Relaxed structures: Cmce LaOS(110) on Fm-3m SrS(100)

3 cells of LaOS(110) on 7 of SrS(100), with [1-1-2] along [01-3]; the film is strained by +1.9% and −3.0% in the plane and +0.7% along its normal. The learned potential PET-MAD placed the film on the substrate, for up to three pairs of terminations. DFT then relaxed up to 6 Å on each side of the interface, with the rest of the substrate held and the rest of the film rigid, and the same atoms of each slab alone.

The interface (42 La, 42 O, 84 S and 42 Sr atoms), relaxed in r2SCAN+rVV10:
210
Lattice="4.2603 8.5205 0 -12.7808 4.2603 0 0 0 50.4" pbc="T T F"
Sr -6.387 2.133 7.401
Sr -2.126 2.133 7.401
S -12.777 4.264 7.355
S -8.517 4.264 7.355
S -4.257 4.264 7.355
S 0.004 4.264 7.355
Sr -10.647 6.393 7.401
Sr -6.387 6.393 7.401
Sr -2.126 6.393 7.401
Sr 2.134 6.393 7.401
S -8.517 8.524 7.355
S -4.257 8.524 7.355
S 0.004 8.524 7.355
Sr -6.387 10.653 7.401
Sr -12.776 4.264 10.342
Sr -8.516 4.264 10.342
Sr -4.255 4.264 10.342
Sr 0.005 4.264 10.342
Sr -8.516 8.524 10.342
Sr -4.255 8.525 10.342
Sr 0.005 8.524 10.342
S -6.387 2.134 10.358
S -2.127 2.134 10.358
S -10.648 6.395 10.358
S -6.387 6.395 10.358
S -2.127 6.395 10.358
S 2.133 6.395 10.358
S -6.387 10.655 10.358
S 0 0 13.365
Sr -6.39 2.13 13.365
Sr -2.13 2.13 13.365
S -8.521 4.26 13.365
S -4.26 4.26 13.365
S 0 4.26 13.365
Sr -10.651 6.39 13.365
Sr -6.39 6.39 13.365
Sr -2.13 6.39 13.365
Sr 2.13 6.39 13.365
S -8.521 8.521 13.365
S -4.26 8.521 13.365
S 0 8.521 13.365
Sr -6.39 10.651 13.365
Sr 0 0 16.377
S -6.39 2.13 16.377
S -2.13 2.13 16.377
Sr -8.521 4.26 16.377
Sr -4.26 4.26 16.377
Sr 0 4.26 16.377
S -10.651 6.39 16.377
S -6.39 6.39 16.377
S -2.13 6.39 16.377
S 2.13 6.39 16.377
Sr -8.521 8.521 16.377
Sr -4.26 8.521 16.377
Sr 0 8.521 16.377
S -6.39 10.651 16.377
S -4.253 8.536 19.248
Sr -6.373 2.14 19.278
S -8.512 8.553 19.326
S -0.001 0.011 19.387
Sr -2.141 2.091 19.448
S -4.271 4.245 19.373
S -8.489 4.298 19.381
Sr -2.158 6.336 19.381
Sr -10.597 6.451 19.443
Sr -6.425 6.47 19.4
S -0.009 8.455 19.387
Sr -6.421 10.665 19.369
S -0.028 4.239 19.547
Sr 2.156 6.322 19.514
Sr -4.245 8.696 22.035
S -2.121 10.597 22.156
Sr -4.349 4.137 22.315
Sr -8.261 4.305 22.31
Sr -0.258 8.38 22.295
S -6.146 10.817 22.346
Sr -8.458 12.701 22.3
S -2.448 6.377 22.41
S -10.594 6.351 22.473
S -6.268 6.606 22.456
S -2.23 1.952 22.573
Sr -0.053 4.204 22.663
S 2.1 6.474 22.684
Sr -7.922 8.769 23.771
S -5.777 4.279 25.047
S -0.131 6.094 24.974
S -7.507 11.575 24.975
La -4.386 7.01 25.116
La -10.167 5.813 25.221
La 1.613 8.595 25.202
O -6.162 8.327 25.676
O -9.055 7.757 25.758
O -3.432 8.861 25.899
O -0.209 9.646 25.878
O 1.031 2.736 26.012
O -1.813 1.872 26.12
S -7.57 4.422 26.126
S -1.761 5.854 26.313
La -5.079 10.278 26.644
S -8.898 11.606 26.575
La -3.583 3.162 26.744
La 1.955 4.747 26.76
La -1.721 8.954 27.493
La -7.458 7.589 27.552
La -0.286 1.898 27.772
S -4.858 5.84 27.796
S -10.493 4.376 27.875
S 0.832 7.295 27.914
O -4.948 2.416 28.496
O -6.367 9.493 28.456
O -3.552 10.295 28.522
O -2.105 3.22 28.648
O 0.739 3.915 28.58
O -9.212 8.863 28.563
S -9.216 5.46 29.135
S -3.634 6.857 29.165
S 2.098 8.269 29.263
La -6.732 3.702 29.391
La -1.067 5.205 29.444
La -8.149 10.82 29.434
La -3.417 2.349 30.385
La -10.518 8.03 30.385
La -4.837 9.45 30.385
S -12.201 5.334 30.584
S -6.521 6.754 30.584
S -0.841 8.174 30.584
O -5.199 3.636 31.235
O 0.481 5.056 31.235
O -6.62 10.736 31.235
O -8.039 2.93 31.289
O -2.358 4.351 31.289
O -9.459 10.031 31.289
S -1.034 1.234 31.938
S -8.134 6.914 31.938
S -2.454 8.334 31.938
La -9.822 4.216 32.139
La -4.141 5.637 32.139
La 1.539 7.057 32.139
La -6.502 2.833 33.105
La -0.822 4.253 33.105
La -7.922 9.933 33.105
S -11.083 6.824 33.336
S -5.403 8.244 33.336
S 0.278 9.664 33.336
O -8.284 4.146 34.016
O -5.433 4.808 33.952
O -2.604 5.566 34.016
O 0.247 6.228 33.952
O 3.076 6.986 34.016
O -6.853 11.908 33.952
S -2.635 2.125 34.63
S -9.735 7.806 34.63
S -4.055 9.226 34.63
La -0.113 0.439 34.864
La -7.214 6.12 34.864
La -1.533 7.54 34.864
La -9.575 3.315 35.829
La -3.894 4.736 35.829
La 1.786 6.156 35.829
S -5.578 2.04 36.028
S 0.102 3.46 36.028
S -6.998 9.14 36.028
O -11.357 4.602 36.679
O -8.516 5.317 36.733
O -5.677 6.022 36.679
O -2.835 6.737 36.733
O 0.004 7.442 36.679
O 2.845 8.157 36.733
S -1.511 3.62 37.382
S -8.611 9.3 37.382
S -2.931 10.72 37.382
La -10.299 6.603 37.583
La -4.619 8.023 37.583
La 1.062 9.443 37.583
La -6.978 5.221 38.542
La -1.298 6.641 38.542
La -8.398 12.321 38.542
S -4.473 3.514 38.756
S 1.207 4.934 38.756
S -5.893 10.614 38.756
O -1.66 0.838 39.439
O -11.58 5.749 39.38
O -8.761 6.518 39.439
O -5.9 7.169 39.38
O -3.08 7.938 39.439
O -0.22 8.589 39.38
S -8.883 3.139 40.071
S -3.202 4.559 40.071
S 2.478 5.979 40.071
La -0.611 2.826 40.31
La -7.711 8.506 40.31
La -2.031 9.926 40.31
La -10.033 5.75 41.253
La -4.352 7.17 41.253
La 1.328 8.59 41.253
S -6.307 4.496 41.578
S -0.627 5.917 41.578
S -7.727 11.597 41.578
O -2.05 2.132 41.998
O 1.005 2.844 41.953
O -9.15 7.813 41.998
O -6.095 8.524 41.953
O -3.47 9.233 41.998
O -0.415 9.944 41.953
La -3.742 3.264 42.66
La 1.939 4.684 42.66
La -5.162 10.364 42.66
S -7.78 4.403 43.096
S -2.1 5.823 43.096
S 3.581 7.243 43.096

The strained slab of Cmce LaOS(110) alone (42 La, 42 O and 42 S atoms), relaxed in r2SCAN+rVV10:
126
Lattice="4.2603 8.5205 0 -12.7808 4.2603 0 0 0 32" pbc="T T F"
S -5.896 4.549 6.878
S -0.215 5.969 6.878
S -7.316 11.649 6.878
La -9.977 5.697 7.263
La -4.297 7.117 7.263
La 1.384 8.537 7.263
O -1.933 1.85 7.996
O 1.12 2.575 7.955
O -9.034 7.53 7.996
O -5.981 8.255 7.955
O -3.353 8.95 7.996
O -0.3 9.675 7.955
S -7.41 4.437 8.347
S -1.729 5.857 8.347
S -8.83 11.537 8.347
La -3.672 3.2 8.725
La 2.009 4.62 8.725
La -5.092 10.3 8.725
La -0.317 1.866 9.646
La -7.418 7.546 9.646
La -1.737 8.967 9.646
S -10.502 4.406 9.888
S -4.821 5.826 9.888
S 0.859 7.246 9.888
O -4.945 2.432 10.537
O 0.735 3.852 10.537
O -6.365 9.532 10.537
O -2.127 3.201 10.596
O -9.228 8.882 10.596
O -3.547 10.302 10.596
S -9.251 5.433 11.213
S -3.571 6.853 11.213
S 2.11 8.273 11.213
La -6.731 3.731 11.43
La -1.051 5.151 11.43
La -8.152 10.832 11.43
La -3.413 2.351 12.396
La -10.513 8.032 12.396
La -4.833 9.452 12.396
S -12.197 5.336 12.595
S -6.517 6.756 12.595
S -0.837 8.176 12.595
O -5.195 3.638 13.246
O 0.485 5.058 13.246
O -6.615 10.738 13.246
O -8.034 2.932 13.3
O -2.354 4.353 13.3
O -9.454 10.033 13.3
S -1.03 1.236 13.95
S -8.13 6.916 13.95
S -2.45 8.336 13.95
La -9.818 4.218 14.15
La -4.137 5.639 14.15
La 1.543 7.059 14.15
La -6.498 2.835 15.117
La -0.818 4.255 15.117
La -7.918 9.935 15.117
S -11.079 6.826 15.347
S -5.399 8.246 15.347
S 0.282 9.666 15.347
O -8.28 4.148 16.027
O -5.429 4.81 15.964
O -2.6 5.568 16.027
O 0.252 6.23 15.964
O 3.081 6.988 16.027
O -6.849 11.91 15.964
S -2.63 2.127 16.642
S -9.731 7.808 16.642
S -4.051 9.228 16.642
La -0.109 0.441 16.875
La -7.209 6.122 16.875
La -1.529 7.542 16.875
La -9.57 3.317 17.84
La -3.89 4.738 17.84
La 1.79 6.158 17.84
S -5.574 2.042 18.04
S 0.106 3.462 18.04
S -6.994 9.142 18.04
O -11.353 4.604 18.691
O -8.511 5.319 18.744
O -5.672 6.024 18.691
O -2.831 6.739 18.744
O 0.008 7.444 18.691
O 2.849 8.159 18.744
S -1.507 3.622 19.394
S -8.607 9.302 19.394
S -2.927 10.722 19.394
La -10.295 6.605 19.594
La -4.614 8.025 19.594
La 1.066 9.445 19.594
La -6.974 5.223 20.553
La -1.294 6.643 20.553
La -8.394 12.323 20.553
S -4.469 3.516 20.767
S 1.211 4.936 20.767
S -5.889 10.616 20.767
O -1.656 0.84 21.45
O -11.576 5.751 21.392
O -8.757 6.52 21.45
O -5.896 7.171 21.392
O -3.076 7.94 21.45
O -0.215 8.591 21.392
S -8.879 3.141 22.082
S -3.198 4.561 22.082
S 2.482 5.981 22.082
La -0.607 2.828 22.322
La -7.707 8.508 22.322
La -2.027 9.928 22.322
La -10.029 5.752 23.265
La -4.348 7.172 23.265
La 1.332 8.592 23.265
S -6.303 4.498 23.589
S -0.623 5.919 23.589
S -7.723 11.599 23.589
O -2.046 2.134 24.009
O 1.01 2.846 23.964
O -9.146 7.815 24.009
O -6.091 8.526 23.964
O -3.466 9.235 24.009
O -0.411 9.946 23.964
La -3.737 3.266 24.672
La 1.943 4.686 24.672
La -5.158 10.366 24.672
S -7.776 4.405 25.107
S -2.095 5.825 25.107
S 3.585 7.245 25.107
